Relaxed structures from a DFT study of Ru(acac)2(CO) adsorbed on Ru/Si-terminated CsCl-type RuSi(110)

They can include metastable forms and reference structures, such as a clean host or a free molecule. Learned potentials proposed many of the starting structures, and made any amorphous part.

A slab (C11H14O5Ru57Si56), relaxed in rev-vdW-DF2 with the first 56 atoms held:
143
Lattice="14.3579 0 0 -4.786 11.8446 0 0 0 27.5" pbc="T T F"
Si 3.59 0 6
Si 10.768 0 6
Ru 1.196 0.846 6
Ru 8.375 0.846 6
Si 5.982 1.692 6
Si 13.161 1.692 6
Ru 3.59 2.538 6
Ru 10.768 2.538 6
Si 1.196 3.384 6
Si 8.375 3.384 6
Ru -1.196 4.23 6
Ru 5.982 4.23 6
Si 3.59 5.076 6
Si 10.768 5.076 6
Ru 1.196 5.922 6
Ru 8.375 5.922 6
Si -1.196 6.768 6
Si 5.982 6.768 6
Ru 3.59 7.614 6
Ru 10.768 7.614 6
Si 1.197 8.46 6
Si 8.375 8.46 6
Ru -1.196 9.306 6
Ru 5.982 9.306 6
Si -3.59 10.152 6
Si 3.59 10.152 6
Ru 1.197 10.999 6
Ru 8.375 10.999 6
Si 0 0 8.072
Si 7.179 0 8.072
Ru 4.786 0.846 8.072
Ru 11.965 0.846 8.072
Si 2.393 1.692 8.072
Si 9.572 1.692 8.072
Ru 0 2.538 8.072
Ru 7.179 2.538 8.072
Si 4.786 3.384 8.072
Si 11.965 3.384 8.072
Ru 2.393 4.23 8.072
Ru 9.572 4.23 8.072
Si 0 5.076 8.072
Si 7.179 5.076 8.072
Ru -2.393 5.922 8.072
Ru 4.786 5.922 8.072
Si 2.393 6.768 8.072
Si 9.572 6.768 8.072
Ru 0 7.614 8.072
Ru 7.179 7.614 8.072
Si -2.393 8.46 8.072
Si 4.786 8.46 8.072
Ru 2.393 9.306 8.072
Ru 9.572 9.306 8.072
Si 0 10.152 8.072
Si 7.179 10.152 8.072
Ru -2.393 10.999 8.072
Ru 4.786 10.999 8.072
Ru 3.607 7.633 10.044
Ru 8.383 0.847 10.068
Ru 1.206 0.859 10.083
Ru 3.564 2.582 10.122
Ru 10.758 2.555 10.098
Ru -1.212 4.226 10.088
Ru 5.958 4.262 10.127
Ru 1.204 5.857 10.083
Ru 10.741 7.594 10.074
Ru -1.218 9.301 10.08
Ru 6.02 9.284 10.11
Ru 1.193 10.985 10.06
Ru 8.395 10.994 10.088
Si 5.984 1.67 10.161
Si 13.165 1.683 10.168
Si 1.196 3.373 10.204
Si 8.37 3.375 10.211
Si 3.559 5.109 10.248
Si 10.768 5.068 10.213
Ru 8.347 5.906 10.181
Si -1.194 6.778 10.156
Si 5.948 6.766 10.227
Si 1.221 8.445 10.184
Si 8.372 8.465 10.224
Si -3.587 10.149 10.176
Si 3.581 10.155 10.166
Si -1.201 11.836 10.178
Si 5.99 11.835 10.173
Ru 4.794 0.795 12.104
Ru 11.979 0.826 12.112
Ru -0.021 2.524 12.118
Ru 7.142 2.504 12.102
Ru -2.362 5.964 12.107
Ru 0.035 7.606 12.093
Ru 2.382 9.331 12.125
Ru 9.619 9.31 12.129
Ru -2.403 11.006 12.119
Ru 4.77 11.009 12.101
Si 9.569 1.653 12.201
Si 4.782 3.293 12.172
Si 12.012 3.37 12.239
Ru 9.638 4.153 12.242
Si 0.026 5.096 12.175
Ru 4.665 6.03 12.178
Si 9.6 6.806 12.172
Si 4.698 8.5 12.233
Si 14.355 0 12.319
Si 2.404 1.671 12.262
Ru 2.427 4.208 12.339
Si 7.277 5.04 12.332
Ru 7.084 7.696 12.298
Si -2.311 8.495 12.333
Si -0.032 10.126 12.294
Si 7.184 10.181 12.262
Si 2.382 11.828 12.328
Si 2.376 6.89 12.781
O 5.033 5.428 14.308
C 1.933 5.083 14.44
O 2.218 6.44 14.45
C 6.797 7.857 14.369
C 3.029 4.135 14.477
Ru 7.085 5.921 14.49
C 9.738 4.086 14.688
H 10.638 3.481 14.829
H 12.042 5.598 14.774
H -0.153 5.382 14.907
H 2.752 3.187 14.952
C 4.311 4.629 14.975
C 9.92 5.478 15
O 8.984 6.343 14.973
H 9.459 1.47 15.16
C 8.538 3.435 15.151
H 0.416 3.699 15.154
C 0.692 4.76 15.232
O 6.635 8.685 15.205
O 7.416 4.016 15.294
H 7.681 1.482 15.409
C 11.259 5.957 15.467
H 11.285 7.053 15.509
C 8.62 2.01 15.62
H 5.083 3.182 16.331
H 0.895 5.011 16.29
C 4.705 4.218 16.355
H 11.483 5.538 16.463
H 8.776 2.014 16.712
H 5.499 4.863 16.751
H 3.826 4.24 17.017

A slab (C11H14O5Ru57Si56), relaxed in rev-vdW-DF2 with the first 56 atoms held:
143
Lattice="14.3579 0 0 -4.786 11.8446 0 0 0 27.5" pbc="T T F"
Si 3.59 0 6
Si 10.768 0 6
Ru 1.196 0.846 6
Ru 8.375 0.846 6
Si 5.982 1.692 6
Si 13.161 1.692 6
Ru 3.59 2.538 6
Ru 10.768 2.538 6
Si 1.196 3.384 6
Si 8.375 3.384 6
Ru -1.196 4.23 6
Ru 5.982 4.23 6
Si 3.59 5.076 6
Si 10.768 5.076 6
Ru 1.196 5.922 6
Ru 8.375 5.922 6
Si -1.196 6.768 6
Si 5.982 6.768 6
Ru 3.59 7.614 6
Ru 10.768 7.614 6
Si 1.197 8.46 6
Si 8.375 8.46 6
Ru -1.196 9.306 6
Ru 5.982 9.306 6
Si -3.59 10.152 6
Si 3.59 10.152 6
Ru 1.197 10.999 6
Ru 8.375 10.999 6
Si 0 0 8.072
Si 7.179 0 8.072
Ru 4.786 0.846 8.072
Ru 11.965 0.846 8.072
Si 2.393 1.692 8.072
Si 9.572 1.692 8.072
Ru 0 2.538 8.072
Ru 7.179 2.538 8.072
Si 4.786 3.384 8.072
Si 11.965 3.384 8.072
Ru 2.393 4.23 8.072
Ru 9.572 4.23 8.072
Si 0 5.076 8.072
Si 7.179 5.076 8.072
Ru -2.393 5.922 8.072
Ru 4.786 5.922 8.072
Si 2.393 6.768 8.072
Si 9.572 6.768 8.072
Ru 0 7.614 8.072
Ru 7.179 7.614 8.072
Si -2.393 8.46 8.072
Si 4.786 8.46 8.072
Ru 2.393 9.306 8.072
Ru 9.572 9.306 8.072
Si 0 10.152 8.072
Si 7.179 10.152 8.072
Ru -2.393 10.999 8.072
Ru 4.786 10.999 8.072
Ru 1.227 0.856 10.036
Ru 8.39 0.864 10.082
Ru 10.823 2.504 10.124
Ru 3.583 2.59 10.114
Ru 5.991 4.23 10.089
Ru -1.214 4.266 10.134
Ru 1.211 5.88 10.12
Ru 8.379 5.926 10.078
Ru 3.571 7.604 10.082
Ru 10.787 7.6 10.084
Ru -1.206 9.322 10.084
Ru 5.964 9.289 10.085
Ru 1.208 11.002 10.075
Ru 8.327 11.011 10.066
Si 13.176 1.649 10.22
Si 5.984 1.689 10.179
Si 1.198 3.375 10.21
Si 8.365 3.38 10.18
Si 3.599 5.078 10.218
Si 10.753 5.076 10.204
Si -1.195 6.783 10.196
Si 5.986 6.767 10.173
Si 1.196 8.481 10.18
Si 8.373 8.46 10.164
Si 3.582 10.15 10.172
Si -3.609 10.178 10.182
Si -1.204 11.837 10.17
Si 5.978 11.833 10.205
Ru 4.78 0.826 12.101
Ru 0.02 2.458 12.098
Ru 7.158 2.517 12.132
Ru 9.541 4.197 12.102
Ru 4.819 5.954 12.118
Ru 7.186 7.609 12.118
Ru 0.017 7.65 12.094
Ru 2.403 9.322 12.126
Ru 9.55 9.323 12.095
Ru -2.43 11.011 12.125
Ru 4.754 10.979 12.112
Si 2.381 1.648 12.181
Si 9.558 1.68 12.222
Si 0.038 5.097 12.231
Ru 11.878 6.02 12.209
Si 2.419 6.804 12.208
Si -2.397 8.496 12.245
Si 7.182 10.12 12.228
Ru 11.991 0.808 12.255
Si 4.814 3.384 12.259
Si 11.951 3.351 12.322
Ru 2.411 4.213 12.251
Si 7.181 5.067 12.315
Si 9.531 6.787 12.253
Si 4.787 8.47 12.327
Si -0.023 10.166 12.317
Si 2.376 11.839 12.315
Si 9.525 11.758 12.713
Ru -1.129 4.352 14.085
C 11.925 5.807 14.308
H 6.747 11.777 14.514
C 12.083 0.894 14.569
C 2.186 4.403 14.63
O 9.479 11.774 14.567
O 0.298 2.926 14.77
C 1.554 3.139 14.892
H 3.253 4.413 14.869
H 9.454 0.782 15.143
C 1.492 5.586 15.145
C 13.364 0.589 15.189
H 2.021 1.04 15.171
C 11.286 1.966 15.179
H 3.443 2.135 15.203
O 11.427 6.361 15.224
H 3.331 6.739 15.218
O 0.248 5.684 15.252
H 9.223 2.552 15.382
O 11.751 3.111 15.381
C 2.385 2.03 15.477
H 1.823 7.668 15.544
C 9.867 1.689 15.605
C 2.338 6.709 15.688
C 13.597 0.843 16.643
H 2.31 2.101 16.577
H 9.867 1.549 16.701
H 2.474 6.551 16.771
H 0.26 0.572 16.929
H 13.397 1.897 16.877
H 12.885 0.236 17.227

A slab (C11H14O5Ru57Si56), relaxed in rev-vdW-DF2 with the first 56 atoms held:
143
Lattice="14.3579 0 0 -4.786 11.8446 0 0 0 27.5" pbc="T T F"
Si 3.59 0 6
Si 10.768 0 6
Ru 1.196 0.846 6
Ru 8.375 0.846 6
Si 5.982 1.692 6
Si 13.161 1.692 6
Ru 3.59 2.538 6
Ru 10.768 2.538 6
Si 1.196 3.384 6
Si 8.375 3.384 6
Ru -1.196 4.23 6
Ru 5.982 4.23 6
Si 3.59 5.076 6
Si 10.768 5.076 6
Ru 1.196 5.922 6
Ru 8.375 5.922 6
Si -1.196 6.768 6
Si 5.982 6.768 6
Ru 3.59 7.614 6
Ru 10.768 7.614 6
Si 1.197 8.46 6
Si 8.375 8.46 6
Ru -1.196 9.306 6
Ru 5.982 9.306 6
Si -3.59 10.152 6
Si 3.59 10.152 6
Ru 1.197 10.999 6
Ru 8.375 10.999 6
Si 0 0 8.072
Si 7.179 0 8.072
Ru 4.786 0.846 8.072
Ru 11.965 0.846 8.072
Si 2.393 1.692 8.072
Si 9.572 1.692 8.072
Ru 0 2.538 8.072
Ru 7.179 2.538 8.072
Si 4.786 3.384 8.072
Si 11.965 3.384 8.072
Ru 2.393 4.23 8.072
Ru 9.572 4.23 8.072
Si 0 5.076 8.072
Si 7.179 5.076 8.072
Ru -2.393 5.922 8.072
Ru 4.786 5.922 8.072
Si 2.393 6.768 8.072
Si 9.572 6.768 8.072
Ru 0 7.614 8.072
Ru 7.179 7.614 8.072
Si -2.393 8.46 8.072
Si 4.786 8.46 8.072
Ru 2.393 9.306 8.072
Ru 9.572 9.306 8.072
Si 0 10.152 8.072
Si 7.179 10.152 8.072
Ru -2.393 10.999 8.072
Ru 4.786 10.999 8.072
Ru 1.176 5.906 10.023
Ru 1.199 0.773 10.1
Ru 8.359 0.836 10.092
Ru 3.605 2.545 10.079
Ru 10.764 2.512 10.093
Ru -1.206 4.205 10.082
Ru 5.997 4.231 10.08
Ru 8.377 5.936 10.085
Ru 3.604 7.616 10.08
Ru 10.754 7.655 10.107
Ru -1.189 9.299 10.082
Ru 5.996 9.319 10.081
Ru 1.143 11.068 10.132
Si 10.764 0.016 10.218
Si 5.976 1.708 10.208
Si 13.176 1.701 10.215
Si 1.228 3.372 10.184
Si 8.377 3.394 10.172
Si 3.597 5.097 10.156
Si 10.77 5.081 10.168
Si -1.181 6.761 10.163
Si 5.997 6.776 10.171
Si 1.222 8.43 10.162
Si 8.384 8.465 10.214
Si -3.555 10.156 10.228
Si 3.594 10.159 10.162
Ru 8.371 11.018 10.185
Si 3.557 0.039 10.298
Ru 0.108 2.542 12.12
Ru 7.202 2.56 12.121
Ru 9.579 4.256 12.112
Ru 2.387 4.382 12.11
Ru -2.372 5.914 12.097
Ru 4.819 5.923 12.109
Ru 0.076 7.541 12.1
Ru 7.153 7.614 12.124
Ru 2.404 9.327 12.099
Si 0.078 10.036 12.141
Ru 4.765 10.974 12.116
Si 9.512 1.711 12.227
Si 4.749 3.438 12.19
Si 12.013 3.434 12.222
Si -2.312 8.379 12.235
Si 7.146 10.121 12.177
Si 7.136 0.013 12.281
Si 14.221 0.062 12.34
Ru 4.689 0.974 12.303
Ru 11.898 0.971 12.255
Si -0.023 5.042 12.278
Si 7.202 5.08 12.308
Si 9.583 6.744 12.258
Si 4.755 8.436 12.334
Ru 9.65 9.238 12.278
Ru -2.192 10.819 12.273
Si 2.514 6.864 12.391
Si 2.441 2.049 12.861
O -2.782 11.557 14.243
C 4.331 0.178 14.433
C 9.771 9.029 14.357
C -1.573 11.047 14.446
O 2.905 2.136 14.536
Ru 9.609 10.964 14.475
C 4.152 1.573 14.607
C 11.817 1.037 14.692
H 10.946 1.682 14.836
H 0.493 11.614 14.794
H 4.635 11.584 14.938
O 7.69 10.602 14.999
C 6.787 11.499 15.013
H 5.151 3.436 15.056
C 13.041 1.628 15.194
H 12.24 3.642 15.175
O 9.793 8.17 15.182
H -2.184 9.094 15.166
H -0.421 9.377 15.178
O -0.23 0.995 15.347
H 6.154 1.975 15.325
C -1.404 9.844 15.334
C 5.14 2.389 15.39
H 5.316 9.992 15.428
C 5.434 11.079 15.504
H -0.361 3.514 15.553
C 13.012 3.047 15.683
H 4.814 2.384 16.446
H -1.464 10.179 16.386
H 5.329 11.378 16.562
H 12.776 3.036 16.761

A slab (C11H14O5Ru57Si56), relaxed in rev-vdW-DF2 with the first 56 atoms held:
143
Lattice="14.3579 0 0 -4.786 11.8446 0 0 0 27.5" pbc="T T F"
Si 3.59 0 6
Si 10.768 0 6
Ru 1.196 0.846 6
Ru 8.375 0.846 6
Si 5.982 1.692 6
Si 13.161 1.692 6
Ru 3.59 2.538 6
Ru 10.768 2.538 6
Si 1.196 3.384 6
Si 8.375 3.384 6
Ru -1.196 4.23 6
Ru 5.982 4.23 6
Si 3.59 5.076 6
Si 10.768 5.076 6
Ru 1.196 5.922 6
Ru 8.375 5.922 6
Si -1.196 6.768 6
Si 5.982 6.768 6
Ru 3.59 7.614 6
Ru 10.768 7.614 6
Si 1.197 8.46 6
Si 8.375 8.46 6
Ru -1.196 9.306 6
Ru 5.982 9.306 6
Si -3.59 10.152 6
Si 3.59 10.152 6
Ru 1.197 10.999 6
Ru 8.375 10.999 6
Si 0 0 8.072
Si 7.179 0 8.072
Ru 4.786 0.846 8.072
Ru 11.965 0.846 8.072
Si 2.393 1.692 8.072
Si 9.572 1.692 8.072
Ru 0 2.538 8.072
Ru 7.179 2.538 8.072
Si 4.786 3.384 8.072
Si 11.965 3.384 8.072
Ru 2.393 4.23 8.072
Ru 9.572 4.23 8.072
Si 0 5.076 8.072
Si 7.179 5.076 8.072
Ru -2.393 5.922 8.072
Ru 4.786 5.922 8.072
Si 2.393 6.768 8.072
Si 9.572 6.768 8.072
Ru 0 7.614 8.072
Ru 7.179 7.614 8.072
Si -2.393 8.46 8.072
Si 4.786 8.46 8.072
Ru 2.393 9.306 8.072
Ru 9.572 9.306 8.072
Si 0 10.152 8.072
Si 7.179 10.152 8.072
Ru -2.393 10.999 8.072
Ru 4.786 10.999 8.072
Ru 1.208 0.827 10.141
Ru 8.37 0.848 10.082
Ru 10.764 2.533 10.086
Ru 3.538 2.56 10.143
Ru -1.195 4.208 10.091
Ru 5.959 4.219 10.082
Ru 1.221 5.884 10.119
Ru 8.364 5.915 10.074
Ru 3.582 7.611 10.085
Ru 10.767 7.611 10.095
Ru -1.228 9.34 10.1
Ru 5.983 9.308 10.081
Ru 1.2 10.986 10.075
Ru 8.383 11.003 10.081
Si 6.001 1.702 10.165
Si 13.155 1.693 10.193
Si 1.173 3.377 10.198
Si 8.375 3.39 10.176
Si 3.591 5.08 10.222
Si 10.766 5.08 10.179
Si -1.197 6.766 10.175
Si 5.985 6.773 10.176
Si 1.21 8.465 10.174
Si 8.373 8.456 10.171
Si -3.59 10.143 10.217
Si 3.596 10.153 10.182
Si -1.186 11.842 10.202
Si 5.986 11.843 10.176
Ru 11.954 0.836 12.123
Ru 4.849 0.859 12.091
Ru 7.203 2.559 12.121
Ru 9.565 4.243 12.111
Ru -2.374 5.906 12.12
Ru 4.817 5.951 12.122
Ru 0 7.646 12.099
Ru 7.19 7.613 12.116
Ru 2.415 9.31 12.127
Ru 9.542 9.291 12.121
Ru 4.795 11.008 12.115
Ru 0.018 2.575 12.173
Si 4.839 3.417 12.225
Si 11.919 3.355 12.214
Si 0.054 10.157 12.201
Si 9.537 11.829 12.194
Si 7.221 0.02 12.295
Si 2.382 1.636 12.257
Si 9.569 1.697 12.308
Ru 2.349 4.274 12.287
Si 7.198 5.091 12.313
Si 0.014 5.165 12.262
Si 2.399 6.801 12.272
Si 9.57 6.756 12.309
Si -2.411 8.412 12.258
Si 4.817 8.484 12.309
Si 7.151 10.126 12.32
Ru -2.343 10.971 12.254
C 2.57 4.285 14.43
Ru 1.77 2.492 14.476
C -2.158 11.138 14.612
O -0.081 3.319 14.684
O 3.584 1.519 14.751
C 3.688 0.256 14.865
H -1.856 10.116 14.861
H 12.232 4.968 14.995
H 10.232 9.347 15.031
C -3.518 11.428 15.016
O 0.757 0.738 15.06
H 0.45 10.595 15.104
O 2.984 5.106 15.173
H 5.796 0.455 15.265
H 11.68 3.311 15.261
H 8.929 10.528 15.411
C 9.994 10.296 15.534
C 0.188 11.6 15.463
C 12.299 4.114 15.691
C -0.636 3.649 15.806
O 2.084 2.619 16.534
H 10.203 10.176 16.611
H 0.036 11.541 16.556
H 11.887 4.404 16.665
C -0.024 3.614 17.062
C 1.264 3.141 17.363
H -0.618 3.984 17.896
C 1.777 3.232 18.776
H 2.559 4.006 18.816
H 2.245 2.281 19.064
H 0.985 3.488 19.49
